Relaxed structures: P-4m2 HgCdTe2(001) [zincblende (100)] on Pnma SrZnO2(101)

4 cells of HgCdTe2(001) on 2 of SrZnO2(101), with [1-10] along [010]; the film is strained by +2.3% and −2.5% in the plane and +0.2% along its normal. The learned potential PET-MAD placed the film on the substrate, for up to three pairs of terminations. DFT then relaxed up to 6 Å on each side of the interface, with the rest of the substrate held and the rest of the film rigid, and the same atoms of each slab alone.

The interface (16 Cd, 16 Hg, 64 O, 32 Sr, 32 Te and 32 Zn atoms), relaxed in r2SCAN+rVV10:
192
Lattice="6.6658 0 0 0 12.7135 0 0 0 60.48" pbc="T T F"
Zn 2.499 7.335 7.718
Zn 5.832 7.335 7.718
O 0.833 8.261 8.1
O 4.165 8.261 8.1
Sr 2.501 0.733 8.254
Sr 5.834 0.733 8.254
O 2.498 5.578 8.28
O 5.83 5.578 8.28
O 0.834 2.609 8.596
O 4.167 2.609 8.596
O 0.833 11.755 8.619
O 4.166 11.755 8.619
Zn 2.501 3.741 8.69
Zn 5.833 3.741 8.69
Sr 2.499 9.907 9.248
Sr 5.832 9.907 9.248
Sr 0.833 6.048 10.064
Sr 4.165 6.048 10.064
Zn 0.834 12.215 10.578
Zn 4.167 12.215 10.578
O 2.5 0.562 10.774
O 5.833 0.562 10.774
O 2.498 4.25 10.75
O 5.83 4.25 10.75
O 2.5 7.744 11.102
O 5.833 7.744 11.102
O 0.832 10.414 11.237
O 4.165 10.414 11.237
Sr 0.833 2.432 11.338
Sr 4.165 2.432 11.338
Zn 0.834 8.497 11.825
Zn 4.167 8.497 11.825
Zn 2.5 4.743 12.622
Zn 5.833 4.743 12.622
Sr 2.5 10.814 13.148
Sr 5.833 10.814 13.148
O 2.5 2.812 13.23
O 5.833 2.812 13.23
O 0.833 5.503 13.37
O 4.166 5.503 13.37
O 0.833 8.905 13.746
O 4.166 8.905 13.746
O 0.833 12.672 13.786
O 4.166 12.672 13.786
Zn 2.5 1.01 13.965
Zn 5.833 1.01 13.965
Sr 2.5 7.107 14.504
Sr 5.833 7.107 14.504
Sr 0.833 3.444 15.129
Sr 4.166 3.444 15.129
Zn 0.833 9.541 15.668
Zn 4.166 9.541 15.668
O 2.5 10.593 15.847
O 5.833 10.593 15.847
O 2.5 1.647 15.887
O 5.833 1.647 15.887
O 2.5 5.049 16.262
O 5.833 5.049 16.262
O 0.833 7.739 16.402
O 4.166 7.739 16.402
Sr 0.833 12.451 16.484
Sr 4.166 12.451 16.484
Zn 0.833 5.808 17.011
Zn 4.166 5.808 17.011
Zn 2.5 2.105 17.777
Zn 5.833 2.105 17.777
Sr 2.5 8.176 18.304
Sr 5.833 8.176 18.304
O 2.5 0.174 18.386
O 5.833 0.174 18.386
O 0.833 2.865 18.526
O 4.166 2.865 18.526
O 0.833 6.267 18.902
O 4.166 6.267 18.902
O 0.833 10.034 18.942
O 4.166 10.034 18.942
Zn 2.5 11.086 19.12
Zn 5.833 11.086 19.12
Sr 2.5 4.469 19.66
Sr 5.833 4.469 19.66
Sr 0.833 0.806 20.284
Sr 4.166 0.806 20.284
Zn 0.833 6.903 20.824
Zn 4.166 6.903 20.824
O 2.5 7.955 21.002
O 5.833 7.955 21.002
O 2.5 11.722 21.042
O 5.833 11.722 21.042
O 2.5 2.411 21.418
O 5.833 2.411 21.418
O 0.833 5.101 21.558
O 4.166 5.101 21.558
Sr 0.833 9.813 21.64
Sr 4.166 9.813 21.64
Zn 0.83 3.171 22.156
Zn 4.17 3.167 22.175
Zn 2.502 12.167 22.939
Zn 5.825 12.178 22.935
Sr 2.504 5.511 23.449
Sr 5.829 5.524 23.436
O 5.825 10.253 23.525
O 2.501 10.246 23.581
O 0.831 0.213 23.651
O 4.163 0.215 23.663
O 0.823 3.644 24.03
O 0.853 7.412 24.003
O 4.176 3.623 24.071
O 4.152 7.392 24.056
Zn 2.514 8.447 24.238
Zn 5.827 8.455 24.229
Sr 2.495 1.831 24.745
Sr 5.835 1.834 24.803
Sr 0.809 10.847 25.46
Sr 4.18 10.812 25.492
Zn 4.181 4.229 26.045
Zn 0.811 4.263 25.975
O 2.502 5.36 26.09
O 5.83 5.364 26.06
O 5.834 8.954 26.141
O 2.517 8.99 26.294
Sr 0.83 7.218 26.527
O 5.829 12.536 26.455
O 0.941 2.457 26.585
O 2.443 12.475 26.571
O 4.064 2.388 26.705
Sr 4.218 7.224 26.654
Zn 4.155 0.544 27.231
Zn 0.777 0.624 27.258
Hg 2.436 3.059 28.43
Hg 2.353 9.683 28.677
Te 4.07 5.034 29.45
Te 4.202 11.493 29.486
Te 0.511 7.933 29.698
Te 0.595 1.43 29.786
Cd 5.638 3.381 31.11
Cd 2.38 6.397 31.256
Cd 5.656 9.753 31.263
Cd 2.473 0.067 31.352
Te 4.029 8.07 32.842
Te 4.094 1.758 32.875
Te 0.675 4.839 32.852
Te 0.72 11.222 32.902
Hg 5.706 0.105 34.51
Hg 2.373 3.284 34.51
Hg 5.706 6.462 34.51
Hg 2.373 9.641 34.51
Te 0.707 1.695 36.159
Te 4.04 4.873 36.159
Te 0.707 8.052 36.159
Te 4.04 11.23 36.159
Cd 2.373 0.105 37.795
Cd 5.706 3.284 37.795
Cd 2.373 6.462 37.795
Cd 5.706 9.641 37.795
Te 4.04 1.695 39.43
Te 0.707 4.873 39.43
Te 4.04 8.052 39.43
Te 0.707 11.23 39.43
Hg 5.706 0.105 41.08
Hg 2.373 3.284 41.08
Hg 5.706 6.462 41.08
Hg 2.373 9.641 41.08
Te 0.707 1.695 42.729
Te 4.04 4.873 42.729
Te 0.707 8.052 42.729
Te 4.04 11.23 42.729
Cd 2.373 0.105 44.365
Cd 5.706 3.284 44.365
Cd 2.373 6.462 44.365
Cd 5.706 9.641 44.365
Te 4.04 1.695 46
Te 0.707 4.873 46
Te 4.04 8.052 46
Te 0.707 11.23 46
Hg 5.706 0.105 47.65
Hg 2.373 3.284 47.65
Hg 5.706 6.462 47.65
Hg 2.373 9.641 47.65
Te 0.71 1.676 49.299
Te 4.046 4.883 49.299
Te 0.71 8.033 49.299
Te 4.046 11.24 49.299
Cd 5.713 3.283 50.919
Cd 5.713 9.639 50.919
Cd 2.377 0.101 50.952
Cd 2.377 6.457 50.952
Te 3.818 1.937 52.633
Te 0.935 4.625 52.641
Te 3.818 8.294 52.633
Te 0.935 10.982 52.641
Hg 5.705 0.099 52.747
Hg 5.705 6.455 52.747

The strained slab of P-4m2 HgCdTe2(001) [zincblende (100)] alone (16 Cd, 16 Hg and 32 Te atoms), relaxed in r2SCAN+rVV10:
64
Lattice="6.6658 0 0 0 12.7135 0 0 0 38.4" pbc="T T F"
Hg 2.377 3.297 7.531
Hg 2.371 9.659 7.529
Te 0.483 1.466 7.643
Te 4.265 5.134 7.649
Te 0.482 7.822 7.641
Te 4.263 11.492 7.648
Cd 5.701 3.295 9.331
Cd 5.701 9.652 9.331
Cd 2.368 0.118 9.361
Cd 2.368 6.475 9.361
Te 4.038 1.714 10.983
Te 0.711 4.865 10.983
Te 4.037 8.071 10.985
Te 0.71 11.221 10.984
Hg 5.709 0.111 12.633
Hg 2.376 3.289 12.633
Hg 5.709 6.468 12.633
Hg 2.376 9.646 12.633
Te 0.71 1.7 14.282
Te 4.043 4.878 14.282
Te 0.71 8.057 14.282
Te 4.043 11.235 14.282
Cd 2.376 0.111 15.918
Cd 5.709 3.289 15.918
Cd 2.376 6.468 15.918
Cd 5.709 9.646 15.918
Te 4.043 1.7 17.553
Te 0.71 4.878 17.553
Te 4.043 8.057 17.553
Te 0.71 11.235 17.553
Hg 5.709 0.111 19.203
Hg 2.376 3.289 19.203
Hg 5.709 6.468 19.203
Hg 2.376 9.646 19.203
Te 0.71 1.7 20.853
Te 4.043 4.878 20.853
Te 0.71 8.057 20.853
Te 4.043 11.235 20.853
Cd 2.376 0.111 22.488
Cd 5.709 3.289 22.488
Cd 2.376 6.468 22.488
Cd 5.709 9.646 22.488
Te 4.043 1.7 24.124
Te 0.71 4.878 24.124
Te 4.043 8.057 24.124
Te 0.71 11.235 24.124
Hg 5.709 0.111 25.773
Hg 2.376 3.289 25.773
Hg 5.709 6.468 25.773
Hg 2.376 9.646 25.773
Te 0.712 1.682 27.423
Te 4.048 4.888 27.423
Te 0.712 8.038 27.423
Te 4.048 11.245 27.423
Cd 5.716 3.288 29.043
Cd 5.716 9.645 29.043
Cd 2.379 0.106 29.076
Cd 2.379 6.463 29.076
Te 3.821 1.942 30.756
Te 0.938 4.63 30.764
Te 3.821 8.299 30.756
Te 0.938 10.987 30.764
Hg 5.707 0.104 30.871
Hg 5.707 6.461 30.871

The interface (16 Cd, 16 Hg, 64 O, 32 Sr, 32 Te and 32 Zn atoms), relaxed in r2SCAN+rVV10:
192
Lattice="6.6658 0 0 0 12.7135 0 0 0 60.48" pbc="T T F"
Sr 0.834 8.679 7.813
Sr 4.166 8.679 7.813
Zn 0.835 2.182 7.962
Zn 4.168 2.182 7.962
O 2.501 3.225 7.986
O 5.834 3.225 7.986
O 2.498 6.949 8.021
O 5.832 6.949 8.021
O 2.498 10.3 8.546
O 5.831 10.3 8.546
Sr 0.833 5.063 8.563
Sr 4.166 5.063 8.563
O 0.831 0.495 8.669
O 4.163 0.495 8.669
Zn 0.832 11.342 8.962
Zn 4.165 11.342 8.962
Zn 2.499 7.295 9.965
Zn 5.832 7.295 9.965
Sr 2.498 0.746 10.456
Sr 5.831 0.746 10.456
O 2.497 5.438 10.509
O 5.83 5.438 10.509
O 0.833 8.13 10.548
O 4.166 8.13 10.548
O 0.832 11.559 10.999
O 4.165 11.559 10.999
O 0.834 2.646 11.084
O 4.167 2.646 11.084
Zn 2.501 3.643 11.22
Zn 5.834 3.643 11.22
Sr 2.499 9.82 11.671
Sr 5.832 9.82 11.671
Sr 0.833 6.057 12.425
Sr 4.166 6.057 12.425
Zn 0.833 12.179 12.923
Zn 4.166 12.179 12.923
O 2.5 0.517 13.101
O 5.833 0.517 13.101
O 2.5 4.284 13.141
O 5.833 4.284 13.141
O 2.5 7.686 13.517
O 5.833 7.686 13.517
Sr 0.833 2.375 13.739
Sr 4.166 2.375 13.739
O 0.833 10.377 13.657
O 4.166 10.377 13.657
Zn 0.833 8.446 14.265
Zn 4.166 8.446 14.265
Zn 2.5 4.743 15.032
Zn 5.833 4.743 15.032
O 2.5 2.812 15.64
O 5.833 2.812 15.64
Sr 2.5 10.814 15.559
Sr 5.833 10.814 15.559
O 0.833 5.503 15.78
O 4.166 5.503 15.78
O 0.833 8.905 16.156
O 4.166 8.905 16.156
O 0.833 12.672 16.196
O 4.166 12.672 16.196
Zn 2.5 1.01 16.375
Zn 5.833 1.01 16.375
Sr 2.5 7.107 16.914
Sr 5.833 7.107 16.914
Sr 0.833 3.444 17.539
Sr 4.166 3.444 17.539
Zn 0.833 9.541 18.078
Zn 4.166 9.541 18.078
O 2.5 1.647 18.297
O 5.833 1.647 18.297
O 2.5 10.593 18.257
O 5.833 10.593 18.257
O 2.5 5.049 18.672
O 5.833 5.049 18.672
O 0.833 7.739 18.813
O 4.166 7.739 18.813
Sr 0.833 12.451 18.894
Sr 4.166 12.451 18.894
Zn 0.833 5.808 19.421
Zn 4.166 5.808 19.421
Zn 2.5 2.105 20.187
Zn 5.833 2.105 20.187
Sr 2.5 8.176 20.714
Sr 5.833 8.176 20.714
O 2.5 0.174 20.796
O 5.833 0.174 20.796
O 0.833 2.865 20.936
O 4.166 2.865 20.936
O 0.833 6.267 21.312
O 4.166 6.267 21.312
O 0.833 10.034 21.352
O 4.166 10.034 21.352
Zn 2.5 11.086 21.53
Zn 5.833 11.086 21.53
Sr 2.499 4.486 22.012
Sr 5.832 4.484 22.026
Sr 0.834 0.767 22.747
Sr 4.161 0.762 22.754
Zn 0.833 6.925 23.222
Zn 4.157 6.929 23.228
O 2.493 7.971 23.368
O 5.83 7.96 23.363
O 2.507 11.67 23.458
O 5.819 11.662 23.461
O 2.491 2.442 23.77
O 5.845 2.437 23.873
O 0.831 5.13 23.949
O 4.162 5.125 23.912
Sr 0.831 9.805 23.991
Sr 4.167 9.78 24.073
Zn 0.871 3.244 24.496
Zn 4.133 3.24 24.467
Zn 2.514 12.055 25.415
Zn 5.792 12.071 25.382
O 4.15 0.357 25.803
Sr 5.815 5.545 25.787
O 0.837 0.307 25.874
Sr 2.499 5.5 25.867
O 2.419 10.166 25.934
O 5.987 10.211 26.011
O 4.134 7.44 26.164
O 0.788 7.403 26.345
O 0.866 3.635 26.444
O 4.146 3.648 26.367
Zn 2.461 8.368 26.441
Sr 5.835 1.942 26.622
Zn 5.761 8.395 26.675
Sr 2.554 1.92 26.915
Hg 0.686 10.781 27.717
Hg 0.447 4.175 29.264
Te 5.488 8.856 29.347
Te 2.395 5.984 29.414
Te 2.22 12.26 29.396
Te 5.208 2.364 29.794
Cd 3.806 10.431 30.925
Cd 0.514 7.473 31.051
Cd 0.469 0.758 31.234
Cd 3.703 4.322 31.303
Te 2.18 8.966 32.744
Te 2.091 2.531 32.764
Te 5.558 5.82 32.758
Te 5.369 11.976 32.769
Hg 3.8 0.967 34.401
Hg 0.467 4.145 34.401
Hg 3.8 7.324 34.401
Hg 0.467 10.502 34.401
Te 5.466 2.556 36.05
Te 2.133 5.734 36.05
Te 5.466 8.913 36.05
Te 2.133 12.091 36.05
Cd 0.467 0.967 37.686
Cd 3.8 4.145 37.686
Cd 0.467 7.324 37.686
Cd 3.8 10.502 37.686
Te 2.133 2.556 39.321
Te 5.466 5.734 39.321
Te 2.133 8.913 39.321
Te 5.466 12.091 39.321
Hg 3.8 0.967 40.971
Hg 0.467 4.145 40.971
Hg 3.8 7.324 40.971
Hg 0.467 10.502 40.971
Te 5.466 2.556 42.621
Te 2.133 5.734 42.621
Te 5.466 8.913 42.621
Te 2.133 12.091 42.621
Cd 0.467 0.967 44.256
Cd 3.8 4.145 44.256
Cd 0.467 7.324 44.256
Cd 3.8 10.502 44.256
Te 2.133 2.556 45.892
Te 5.466 5.734 45.892
Te 2.133 8.913 45.892
Te 5.466 12.091 45.892
Hg 3.8 0.967 47.541
Hg 0.467 4.145 47.541
Hg 3.8 7.324 47.541
Hg 0.467 10.502 47.541
Te 5.469 2.538 49.191
Te 2.139 5.744 49.191
Te 5.469 8.894 49.191
Te 2.139 12.101 49.191
Cd 0.47 0.962 50.844
Cd 3.807 4.144 50.811
Cd 0.47 7.319 50.844
Cd 3.807 10.501 50.811
Te 1.912 2.799 52.525
Te 5.694 5.486 52.532
Te 1.912 9.155 52.525
Te 5.694 11.843 52.532
Hg 3.798 0.96 52.639
Hg 3.798 7.317 52.639
